Relaxed structures from a DFT study of Mn on Si's site in SiC (P63mc)

They can include metastable forms and reference structures, such as a clean host or a free molecule. Learned potentials proposed many of the starting structures, and made any amorphous part.

A periodic cell (C200MnSi199, charge -1, net moment 4 μB), relaxed in HSE06:
400
Lattice="15.3638 0 0 -7.6819 13.3055 0 0 0 20.1123" pbc="T T T"
Si 0.001 0 0
Si 3.073 0 0
Si 6.145 0 0
Si 9.218 0 -0.001
Si 12.291 0 -0.001
Si -1.536 2.661 0
Si 1.537 2.66 0
Si 4.609 2.66 0
Si 7.682 2.661 0
Si 10.755 2.661 0
Si -3.073 5.322 0
Si 0 5.322 -0.001
Si 3.073 5.322 -0.001
Si 6.146 5.322 -0.001
Si 9.218 5.322 0
Si -4.609 7.984 0
Si -1.537 7.983 -0.001
Si 1.536 7.983 -0.001
Si 4.609 7.983 -0.001
Si 7.682 7.983 -0.001
Si -6.145 10.645 0
Si -3.073 10.645 0
Si 0 10.645 -0.001
Si 3.073 10.645 -0.001
Si 6.146 10.645 -0.001
C 0.001 0 1.886
C 3.073 0 1.886
C 6.145 0 1.886
C 9.218 0 1.884
C 12.291 0 1.884
C -1.536 2.661 1.885
C 1.537 2.661 1.886
C 4.609 2.661 1.886
C 7.682 2.661 1.885
C 10.755 2.661 1.886
C -3.073 5.322 1.886
C 0 5.322 1.884
C 3.073 5.323 1.884
C 6.146 5.322 1.885
C 9.218 5.322 1.886
C -4.609 7.983 1.885
C -1.537 7.983 1.884
C 1.536 7.983 1.884
C 4.609 7.983 1.884
C 7.682 7.983 1.884
C -6.145 10.645 1.886
C -3.073 10.645 1.886
C 0 10.644 1.884
C 3.073 10.644 1.884
C 6.145 10.644 1.884
Si 0 1.774 2.517
Si 3.073 1.772 2.52
Si 6.145 1.774 2.517
Si 9.218 1.774 2.516
Si 12.291 1.774 2.516
Si -1.536 4.435 2.516
Si 1.537 4.435 2.514
Si 4.609 4.435 2.515
Si 7.682 4.435 2.516
Si 10.755 4.435 2.516
Si -3.073 7.097 2.516
Si 0 7.096 2.515
Si 3.073 7.096 2.514
Si 6.146 7.096 2.515
Si 9.218 7.097 2.516
Si -4.609 9.758 2.517
Si -1.536 9.757 2.514
Si 1.536 9.757 2.514
Si 4.609 9.757 2.514
Si 7.682 9.757 2.514
Si -6.144 12.419 2.52
Si -3.074 12.419 2.52
Si 0 12.418 2.514
Si 3.073 12.418 2.515
Si 6.145 12.418 2.514
C 0 1.774 4.406
C 3.073 1.772 4.411
C 6.146 1.774 4.406
C 9.218 1.774 4.407
C 12.291 1.774 4.407
C -1.536 4.435 4.407
C 1.537 4.437 4.403
C 4.609 4.437 4.403
C 7.682 4.435 4.407
C 10.755 4.435 4.407
C -3.073 7.096 4.407
C 0 7.096 4.404
C 3.073 7.097 4.405
C 6.145 7.096 4.404
C 9.218 7.096 4.407
C -4.609 9.757 4.406
C -1.535 9.757 4.403
C 1.537 9.757 4.405
C 4.609 9.757 4.404
C 7.68 9.757 4.403
C -6.144 12.419 4.411
C -3.074 12.419 4.411
C 0.001 12.417 4.403
C 3.073 12.418 4.404
C 6.144 12.417 4.403
Si 6.147 -0.001 5.03
Si 9.218 -0.001 5.029
Si 12.291 -0.001 5.029
Si 15.362 -0.001 5.03
Si -1.535 2.66 5.032
Si 1.537 2.663 5.03
Si 4.609 2.663 5.031
Si 7.681 2.66 5.032
Si 10.755 2.661 5.03
Si -3.072 5.323 5.03
Si 0.001 5.323 5.029
Si 3.073 5.322 5.029
Si 6.145 5.323 5.029
Si 9.218 5.323 5.03
Si -4.609 7.985 5.032
Si -1.536 7.984 5.029
Si 1.537 7.983 5.028
Si 4.609 7.983 5.028
Si 7.681 7.984 5.029
Si -3.071 10.644 5.03
Si 0 10.644 5.029
Si 3.073 10.644 5.028
Si 6.145 10.644 5.029
Si 9.216 10.644 5.03
Si 3.073 0 5.052
C 3.073 0 6.945
C 9.22 -0.001 6.912
C 12.289 -0.001 6.911
C -1.536 2.661 6.916
C 1.535 2.669 6.907
C 4.61 2.669 6.907
C 7.682 2.661 6.916
C 10.755 2.661 6.914
C -3.073 5.322 6.914
C 0 5.324 6.912
C 3.073 5.324 6.912
C 6.146 5.324 6.912
C 9.218 5.322 6.914
C -4.609 7.984 6.916
C -1.534 7.982 6.911
C 1.537 7.984 6.913
C 4.609 7.984 6.913
C 7.68 7.982 6.911
C -3.067 10.64 6.907
C 0.002 10.643 6.912
C 3.073 10.644 6.913
C 6.144 10.643 6.912
C 9.212 10.64 6.907
C -1.529 13.303 6.907
C 7.675 13.303 6.907
Si 7.684 0.884 7.549
Si 10.755 0.885 7.544
Si 13.825 0.884 7.549
Si 3.073 3.547 7.544
Si 9.217 3.548 7.545
Si 12.292 3.548 7.545
Si 0.001 3.551 7.549
Si 6.144 3.551 7.549
Si -1.535 6.21 7.544
Si 1.537 6.209 7.543
Si 4.609 6.209 7.543
Si 7.68 6.21 7.544
Si 10.755 6.21 7.545
Si -3.07 8.87 7.549
Si 0 8.87 7.543
Si 3.073 8.87 7.543
Si 6.145 8.87 7.543
Si 9.215 8.87 7.549
Si -1.537 11.532 7.544
Si 1.536 11.531 7.543
Si 4.609 11.531 7.543
Si 7.683 11.532 7.544
Si 1.516 0.898 7.561
Si 4.629 0.898 7.561
Si -4.609 11.508 7.561
C 7.713 0.884 9.437
C 10.755 0.887 9.435
C 13.796 0.884 9.437
C 1.398 0.966 9.404
C 4.747 0.966 9.405
C 9.221 3.55 9.435
C 12.289 3.55 9.435
C -0.013 3.577 9.437
C 3.073 3.552 9.433
C 6.159 3.577 9.437
C -1.536 6.209 9.435
C 1.537 6.213 9.435
C 4.609 6.213 9.435
C 7.681 6.209 9.435
C 10.755 6.207 9.435
C -3.055 8.845 9.437
C 9.2 8.844 9.437
C 0.003 8.869 9.435
C 3.073 8.87 9.435
C 6.142 8.869 9.435
C -4.609 11.372 9.403
C -1.533 11.53 9.433
C 1.539 11.53 9.435
C 4.606 11.53 9.435
C 7.679 11.53 9.433
Mn 3.073 0 10.014
Si 6.158 0.011 10.047
Si 15.351 0.011 10.046
Si 1.521 2.666 10.047
Si 4.625 2.666 10.047
Si -3.076 10.628 10.046
Si 9.222 10.628 10.046
Si 9.227 0 10.056
Si 12.282 0 10.056
Si -1.536 2.661 10.051
Si 7.682 2.661 10.051
Si 10.755 2.661 10.054
Si -3.072 5.323 10.054
Si -0.004 5.33 10.056
Si 3.073 5.319 10.053
Si 6.15 5.33 10.056
Si 9.218 5.323 10.054
Si -4.609 7.984 10.051
Si -1.532 7.976 10.056
Si 1.537 7.984 10.055
Si 4.608 7.984 10.055
Si 7.677 7.976 10.056
Si -0.003 10.646 10.053
Si 3.073 10.643 10.055
Si 6.148 10.646 10.053
C 6.154 0 11.941
C 15.355 0 11.941
C -1.537 2.661 11.942
C 1.532 2.669 11.941
C 4.613 2.669 11.941
C 7.682 2.661 11.942
C 10.755 2.661 11.942
C -3.073 5.322 11.942
C 0 5.326 11.944
C 3.073 5.324 11.942
C 6.146 5.326 11.944
C 9.218 5.322 11.942
C -4.609 7.983 11.941
C -1.533 7.981 11.944
C 1.537 7.984 11.943
C 4.609 7.984 11.943
C 7.679 7.981 11.944
C -3.068 10.638 11.941
C 0.002 10.644 11.942
C 3.073 10.644 11.943
C 6.144 10.644 11.942
C 9.214 10.638 11.941
C 1.54 13.304 11.944
C 4.606 13.304 11.944
C 3.073 0.001 12.01
Si 0.002 1.773 12.565
Si 3.073 1.782 12.558
Si 6.143 1.773 12.565
Si 9.218 1.773 12.568
Si 12.292 1.773 12.568
Si -1.535 4.435 12.568
Si 1.535 4.435 12.568
Si 4.61 4.435 12.568
Si 7.681 4.435 12.568
Si 10.755 4.435 12.568
Si -3.073 7.097 12.568
Si 0.001 7.097 12.572
Si 3.073 7.096 12.569
Si 6.145 7.097 12.572
Si 9.218 7.098 12.568
Si -4.609 9.76 12.565
Si -1.537 9.757 12.568
Si 1.536 9.758 12.569
Si 4.61 9.758 12.569
Si 7.682 9.757 12.568
Si -6.152 12.415 12.558
Si -3.066 12.415 12.558
Si 0.001 12.419 12.568
Si 3.073 12.418 12.572
Si 6.145 12.419 12.568
C 0 1.774 14.462
C 3.073 1.78 14.463
C 6.145 1.774 14.462
C 9.218 1.774 14.463
C 12.291 1.774 14.463
C -1.536 4.435 14.463
C 1.536 4.438 14.463
C 4.61 4.438 14.463
C 7.682 4.435 14.463
C 10.755 4.435 14.462
C -3.073 7.096 14.463
C 0.001 7.097 14.465
C 3.073 7.097 14.463
C 6.145 7.097 14.465
C 9.218 7.096 14.463
C -4.609 9.758 14.462
C -1.535 9.756 14.463
C 1.537 9.757 14.463
C 4.609 9.757 14.463
C 7.68 9.756 14.463
C -6.15 12.416 14.463
C -3.068 12.416 14.463
C 0.002 12.418 14.463
C 3.073 12.418 14.465
C 6.143 12.418 14.463
Si 0 -0.001 15.08
Si 3.073 0 15.072
Si 6.146 -0.001 15.081
Si 9.218 0 15.083
Si 12.291 0 15.082
Si -1.535 2.66 15.081
Si 1.537 2.662 15.081
Si 4.609 2.662 15.081
Si 7.681 2.66 15.081
Si 10.755 2.661 15.082
Si -3.073 5.322 15.082
Si 0 5.322 15.083
Si 3.073 5.322 15.082
Si 6.145 5.322 15.083
Si 9.218 5.322 15.082
Si -4.609 7.985 15.081
Si -1.536 7.984 15.082
Si 1.537 7.984 15.083
Si 4.609 7.984 15.083
Si 7.682 7.984 15.082
Si -6.146 10.645 15.08
Si -3.072 10.645 15.08
Si 0 10.644 15.082
Si 3.073 10.644 15.083
Si 6.146 10.644 15.082
C -0.001 0 16.97
C 3.073 0 16.965
C 6.146 0 16.97
C 9.218 0 16.97
C 12.291 0 16.97
C -1.537 2.661 16.97
C 1.536 2.662 16.97
C 4.61 2.662 16.97
C 7.682 2.661 16.97
C 10.755 2.661 16.97
C -3.073 5.322 16.97
C 0 5.322 16.97
C 3.073 5.322 16.97
C 6.146 5.322 16.97
C 9.218 5.322 16.97
C -4.609 7.983 16.97
C -1.537 7.983 16.97
C 1.537 7.983 16.97
C 4.609 7.983 16.97
C 7.682 7.983 16.97
C -6.146 10.644 16.97
C -3.073 10.644 16.97
C 0 10.644 16.97
C 3.073 10.644 16.97
C 6.145 10.644 16.97
Si 1.537 0.887 17.596
Si 4.608 0.887 17.596
Si 7.681 0.887 17.598
Si 10.755 0.887 17.598
Si 13.828 0.887 17.598
Si 0 3.548 17.598
Si 3.073 3.548 17.597
Si 6.145 3.548 17.598
Si 9.218 3.548 17.598
Si 12.291 3.548 17.598
Si -1.537 6.209 17.598
Si 1.536 6.209 17.598
Si 4.609 6.209 17.598
Si 7.682 6.209 17.598
Si 10.755 6.21 17.598
Si -3.073 8.871 17.598
Si 0 8.87 17.598
Si 3.073 8.87 17.598
Si 6.146 8.87 17.598
Si 9.219 8.871 17.598
Si -4.609 11.533 17.596
Si -1.537 11.532 17.597
Si 1.536 11.532 17.598
Si 4.609 11.532 17.598
Si 7.683 11.532 17.597
C 1.537 0.887 19.49
C 4.609 0.887 19.49
C 7.682 0.887 19.491
C 10.755 0.887 19.49
C 13.828 0.887 19.491
C 0 3.548 19.491
C 3.073 3.548 19.49
C 6.145 3.548 19.491
C 9.218 3.548 19.49
C 12.291 3.548 19.49
C -1.537 6.209 19.49
C 1.536 6.209 19.49
C 4.609 6.209 19.49
C 7.682 6.209 19.49
C 10.755 6.209 19.49
C -3.073 8.871 19.491
C 0 8.87 19.49
C 3.073 8.87 19.49
C 6.146 8.87 19.49
C 9.218 8.871 19.491
C -4.609 11.532 19.49
C -1.537 11.532 19.49
C 1.536 11.532 19.49
C 4.609 11.532 19.49
C 7.682 11.532 19.49

A periodic cell (C200MnSi199, charge +1, net moment 2 μB), relaxed in DD-r2SCAN (15.1% exact exchange):
400
Lattice="15.3472 0 0 -7.6736 13.2911 0 0 0 20.0951" pbc="T T T"
Si 6.139 0 -0.002
Si 9.207 0 -0.002
Si 7.673 2.658 -0.002
Si 7.673 7.975 -0.002
Si -3.07 10.633 -0.002
Si -0.001 10.634 -0.002
Si 3.069 10.633 -0.002
C -0.001 -0.001 1.881
C 3.069 0 1.884
C 6.138 0 1.884
C 9.208 0 1.884
C 12.277 0 1.883
C -1.536 2.658 1.881
C 1.534 2.658 1.881
C 4.604 2.659 1.884
C 7.673 2.659 1.884
C 10.742 2.659 1.883
C -3.071 5.318 1.881
C -0.001 5.317 1.881
C 3.07 5.318 1.881
C 6.139 5.317 1.883
C 9.208 5.317 1.883
C -4.605 7.975 1.883
C -1.536 7.975 1.884
C 1.534 7.975 1.883
C 4.604 7.975 1.883
C 7.673 7.975 1.884
C -6.139 10.633 1.883
C -3.07 10.633 1.884
C -0.001 10.633 1.884
C 3.069 10.633 1.884
C 6.138 10.633 1.883
Si -0.001 1.769 2.499
Si 3.07 1.772 2.504
Si 6.139 1.772 2.51
Si 9.207 1.772 2.51
Si 12.276 1.772 2.504
Si -1.538 4.432 2.499
Si 1.537 4.432 2.499
Si 4.605 4.431 2.509
Si 7.673 4.431 2.51
Si 10.741 4.431 2.509
Si -3.071 7.09 2.509
Si -0.001 7.09 2.504
Si 3.07 7.09 2.509
Si 6.139 7.089 2.51
Si 9.207 7.089 2.51
Si -4.605 9.747 2.51
Si -1.535 9.748 2.51
Si 1.534 9.748 2.51
Si 4.604 9.747 2.51
Si 7.673 9.747 2.51
Si -6.139 12.404 2.509
Si -3.069 12.405 2.51
Si -0.001 12.405 2.511
Si 3.068 12.405 2.51
Si 6.138 12.404 2.509
C -0.001 1.77 4.395
C 3.069 1.772 4.402
C 6.138 1.772 4.402
C 9.208 1.773 4.402
C 12.277 1.772 4.402
C -1.538 4.432 4.395
C 1.537 4.432 4.395
C 4.604 4.431 4.402
C 7.673 4.431 4.402
C 10.743 4.431 4.402
C -3.07 7.089 4.402
C -0.001 7.089 4.402
C 3.069 7.089 4.402
C 6.138 7.089 4.402
C 9.208 7.089 4.402
C -4.605 9.747 4.402
C -1.535 9.747 4.402
C 1.534 9.747 4.402
C 4.604 9.747 4.402
C 7.673 9.747 4.402
C -6.14 12.405 4.402
C -3.07 12.406 4.402
C -0.001 12.405 4.403
C 3.069 12.406 4.402
C 6.139 12.405 4.402
Si 6.139 0 5.022
Si 9.208 0 5.022
Si -1.531 2.661 4.99
Si 1.53 2.661 4.99
Si 4.606 2.66 5.02
Si 7.673 2.659 5.021
Si 10.74 2.66 5.02
Si -0.001 5.312 4.99
Si 3.074 5.32 5.018
Si 6.14 5.318 5.022
Si 9.206 5.318 5.022
Si 12.272 5.32 5.018
Si -1.538 7.976 5.02
Si 1.537 7.976 5.02
Si 4.605 7.976 5.022
Si 7.673 7.975 5.022
Si 10.741 7.976 5.022
Si -3.07 10.633 5.021
Si -0.001 10.634 5.022
Si 3.069 10.633 5.021
Si 6.138 10.631 5.022
Si 9.208 10.631 5.022
Si -4.605 13.289 5.02
Si 4.604 13.289 5.02
Si 7.673 13.286 5.018
C 3.07 0 6.906
C 6.138 0.001 6.908
C 9.208 0.001 6.908
C 12.276 0 6.906
C 1.562 2.642 6.897
C 13.784 2.642 6.897
C 4.604 2.658 6.906
C 7.673 2.657 6.906
C 10.742 2.658 6.906
C -0.001 5.349 6.897
C 3.075 5.32 6.907
C 6.14 5.317 6.907
C 9.206 5.317 6.907
C 12.271 5.32 6.907
C -4.606 7.976 6.907
C -1.535 7.976 6.906
C 1.534 7.976 6.906
C 4.605 7.976 6.907
C 7.673 7.975 6.907
C -6.139 10.632 6.907
C -3.069 10.634 6.906
C -0.001 10.633 6.908
C 3.068 10.634 6.906
C 6.138 10.632 6.907
C 7.673 13.284 6.907
Si 4.606 0.885 7.539
Si 7.673 0.886 7.537
Si 10.74 0.885 7.539
Mn -0.001 3.545 7.524
Si 6.143 3.548 7.539
Si 9.203 3.548 7.539
Si 4.613 6.208 7.538
Si 7.673 6.205 7.537
Si 10.733 6.208 7.538
Si -3.075 8.863 7.539
Si -0.001 8.864 7.539
Si 3.074 8.863 7.539
Si 6.14 8.86 7.537
Si 9.206 8.86 7.537
Si -4.606 11.514 7.539
Si -1.535 11.52 7.537
Si 1.533 11.52 7.537
Si 4.605 11.514 7.539
Si 7.673 11.508 7.538
Si 1.528 0.859 7.55
Si 13.818 0.859 7.55
Si 3.089 3.563 7.55
Si 12.257 3.563 7.55
Si -1.562 6.211 7.55
Si 1.56 6.211 7.55
C 1.536 0.879 9.43
C 4.604 0.886 9.428
C 7.673 0.887 9.427
C 10.742 0.886 9.428
C 13.81 0.879 9.43
C -0.001 3.545 9.44
C 3.076 3.547 9.43
C 6.14 3.546 9.427
C 9.206 3.546 9.427
C 12.27 3.547 9.43
C -1.541 6.209 9.43
C 1.54 6.208 9.43
C 4.605 6.204 9.427
C 7.673 6.203 9.427
C 10.741 6.204 9.427
C -3.072 8.862 9.427
C -0.001 8.862 9.428
C 3.071 8.862 9.427
C 6.139 8.861 9.427
C 9.207 8.861 9.426
C -4.605 11.517 9.427
C -1.535 11.519 9.427
C 1.534 11.519 9.427
C 4.603 11.517 9.427
C 7.673 11.518 9.427
Si 6.14 -0.001 10.05
Si 9.206 -0.001 10.05
Si 1.558 2.645 10.046
Si 13.788 2.645 10.046
Si -0.001 5.345 10.046
Si 7.673 7.975 10.05
Si -0.001 10.635 10.05
Si 4.613 2.656 10.053
Si 7.673 2.658 10.05
Si 10.734 2.656 10.053
Si 3.076 5.321 10.056
Si 6.141 5.318 10.051
Si 9.206 5.318 10.051
Si 12.27 5.321 10.056
Si -4.607 7.977 10.051
Si -1.538 7.984 10.053
Si 1.537 7.984 10.053
Si 4.605 7.977 10.051
Si -6.139 10.631 10.051
Si -3.069 10.634 10.05
Si 3.068 10.634 10.05
Si 6.138 10.631 10.051
Si -4.598 13.285 10.053
Si 4.597 13.285 10.053
Si 7.673 13.284 10.056
C -0.001 -0.001 11.933
C 3.069 -0.001 11.932
C 6.138 0 11.932
C 9.208 0 11.932
C 12.277 -0.001 11.932
C -1.534 2.66 11.925
C 1.533 2.66 11.925
C 4.605 2.659 11.932
C 7.673 2.659 11.932
C 10.741 2.659 11.932
C -3.071 5.318 11.933
C -0.001 5.315 11.925
C 3.07 5.318 11.933
C 6.139 5.317 11.932
C 9.207 5.317 11.932
C -4.605 7.975 11.932
C -1.536 7.976 11.932
C 1.535 7.976 11.932
C 4.604 7.975 11.932
C 7.673 7.975 11.932
C -6.139 10.633 11.932
C -3.07 10.633 11.932
C -0.001 10.633 11.932
C 3.069 10.633 11.932
C 6.138 10.633 11.932
Si -0.001 1.77 12.559
Si 3.073 1.77 12.561
Si 6.14 1.772 12.563
Si 9.206 1.772 12.563
Si 12.273 1.77 12.561
Si -1.537 4.432 12.559
Si 1.536 4.432 12.559
Si 4.606 4.431 12.563
Si 7.673 4.431 12.562
Si 10.74 4.431 12.563
Si -3.071 7.091 12.563
Si -0.001 7.093 12.561
Si 3.07 7.091 12.563
Si 6.139 7.089 12.562
Si 9.207 7.089 12.562
Si -4.605 9.747 12.562
Si -1.535 9.749 12.563
Si 1.534 9.749 12.563
Si 4.603 9.747 12.562
Si 7.673 9.746 12.562
Si -6.138 12.403 12.563
Si -3.068 12.405 12.563
Si -0.001 12.405 12.562
Si 3.067 12.404 12.563
Si 6.137 12.403 12.563
C -0.001 1.773 14.447
C 3.068 1.773 14.448
C 12.278 1.773 14.448
C -1.535 4.431 14.447
C 1.534 4.431 14.447
C -0.001 7.088 14.448
C 6.138 1.772 14.451
C 9.208 1.772 14.451
C 4.604 4.431 14.451
C 7.673 4.431 14.451
C 10.742 4.431 14.45
C -3.07 7.089 14.45
C 3.069 7.089 14.451
C 6.138 7.089 14.451
C 9.208 7.089 14.451
C -4.605 9.747 14.451
C -1.535 9.747 14.451
C 1.534 9.747 14.451
C 4.603 9.747 14.451
C 7.673 9.747 14.451
C -6.139 12.405 14.45
C -3.07 12.405 14.451
C -0.001 12.405 14.451
C 3.069 12.405 14.451
C 6.138 12.405 14.45
Si -0.001 0 15.071
Si 3.069 0 15.072
Si 6.139 0 15.073
Si 9.207 0 15.073
Si 12.277 0 15.072
Si -1.535 2.659 15.07
Si 1.534 2.659 15.07
Si 4.604 2.659 15.072
Si 7.673 2.659 15.073
Si 10.742 2.659 15.072
Si -3.071 5.317 15.071
Si -0.001 5.317 15.07
Si 3.069 5.317 15.071
Si 6.139 5.317 15.072
Si 9.207 5.317 15.072
Si -4.605 7.975 15.072
Si -1.536 7.976 15.072
Si 1.535 7.976 15.072
Si 4.604 7.975 15.072
Si 7.673 7.975 15.072
Si -6.139 10.633 15.072
Si -3.07 10.633 15.073
Si -0.001 10.634 15.073
Si 3.069 10.633 15.073
Si 6.138 10.633 15.072
C -0.001 0.001 16.954
C 3.069 0.001 16.955
C 6.138 0 16.956
C 9.208 0 16.956
C 12.277 0.001 16.955
C -1.535 2.659 16.953
C 1.534 2.659 16.953
C 4.604 2.658 16.955
C 7.673 2.659 16.956
C 10.743 2.658 16.955
C -3.07 5.317 16.954
C -0.001 5.317 16.953
C 3.069 5.317 16.954
C 6.138 5.317 16.955
C 9.208 5.317 16.955
C -4.605 7.975 16.955
C -1.535 7.975 16.955
C 1.534 7.975 16.955
C 4.604 7.975 16.955
C 7.673 7.975 16.956
C -6.139 10.633 16.955
C -3.07 10.633 16.956
C -0.001 10.633 16.956
C 3.069 10.633 16.956
C 6.138 10.633 16.955
Si 1.534 0.886 17.582
Si 4.604 0.886 17.583
Si 7.673 0.886 17.584
Si 10.742 0.886 17.583
Si 13.812 0.886 17.582
Si -0.001 3.545 17.581
Si 3.069 3.545 17.582
Si 6.138 3.545 17.583
Si 9.208 3.545 17.583
Si 12.277 3.545 17.582
Si -1.535 6.203 17.582
Si 1.534 6.203 17.582
Si 4.604 6.203 17.583
Si 7.673 6.203 17.583
Si 10.742 6.203 17.582
Si -3.07 8.861 17.583
Si -0.001 8.861 17.583
Si 3.069 8.861 17.583
Si 6.138 8.861 17.583
Si 9.208 8.861 17.583
Si -4.605 11.519 17.583
Si -1.535 11.519 17.584
Si 1.534 11.519 17.584
Si 4.604 11.519 17.583
Si 7.673 11.519 17.582
C 1.534 0.886 19.472
C 4.604 0.886 19.474
C 7.673 0.886 19.474
C 10.742 0.886 19.474
C 13.812 0.886 19.472
C -0.001 3.545 19.471
C 3.069 3.545 19.472
C 6.138 3.545 19.474
C 9.208 3.545 19.474
C 12.277 3.545 19.472
C -1.535 6.203 19.472
C 1.534 6.203 19.472
C 4.604 6.203 19.473
C 7.673 6.203 19.474
C 10.742 6.203 19.473
C -3.07 8.861 19.474
C -0.001 8.861 19.474
C 3.069 8.861 19.474
C 6.138 8.861 19.474
C 9.208 8.861 19.474
C -4.605 11.519 19.474
C -1.535 11.519 19.474
C 1.534 11.519 19.474
C 4.604 11.519 19.474
C 7.673 11.519 19.473
Si -0.001 -0.001 20.09
Si 3.069 0 20.092
Si 12.277 0 20.092
Si -1.536 2.658 20.088
Si 1.535 2.658 20.088
Si 4.604 2.659 20.092
Si 10.742 2.659 20.092
Si -3.071 5.317 20.09
Si -0.001 5.317 20.088
Si 3.07 5.317 20.09
Si 6.139 5.317 20.093
Si 9.207 5.317 20.093
Si -4.605 7.975 20.093
Si -1.535 7.976 20.092
Si 1.534 7.976 20.092
Si 4.604 7.975 20.093
Si -6.139 10.633 20.093
Si 6.138 10.633 20.093
